Relaxed surfaces of Mg3SeTe2 (Cmc21)

Miller indices refer to the conventional cell with roughly a = 13.4 Å, b = 7.7 Å, c = 7.2 Å. A slab's termination, or an adsorbate's site, needn't be the most stable one. Unless it was free, the lattice is the bulk crystal's, which may come from another functional.

A (100) slab (12 Mg, 4 Se and 8 Te atoms), relaxed in r2SCAN:
24
Lattice="7.23 0 0 0 7.7085 0 0 0 25.3995" pbc="T T F"
Te 4.483 1.435 6.951
Te 0.868 6.274 6.951
Mg 7.043 0.951 7.735
Mg 3.428 6.757 7.735
Mg 3.557 2.702 9.228
Mg 7.172 5.007 9.228
Se 0.933 2.591 9.365
Se 4.548 5.118 9.365
Te 4.575 1.31 11.478
Mg 0.156 1.381 11.525
Mg 3.771 6.327 11.525
Te 0.96 6.398 11.478
Te 0.96 2.544 13.921
Mg 3.771 2.473 13.875
Mg 0.156 5.236 13.875
Te 4.575 5.165 13.921
Se 4.548 1.263 16.034
Se 0.933 6.445 16.034
Mg 7.172 1.152 16.171
Mg 3.557 6.556 16.171
Mg 3.428 2.903 17.664
Mg 7.043 4.806 17.664
Te 0.868 2.42 18.449
Te 4.483 5.289 18.449
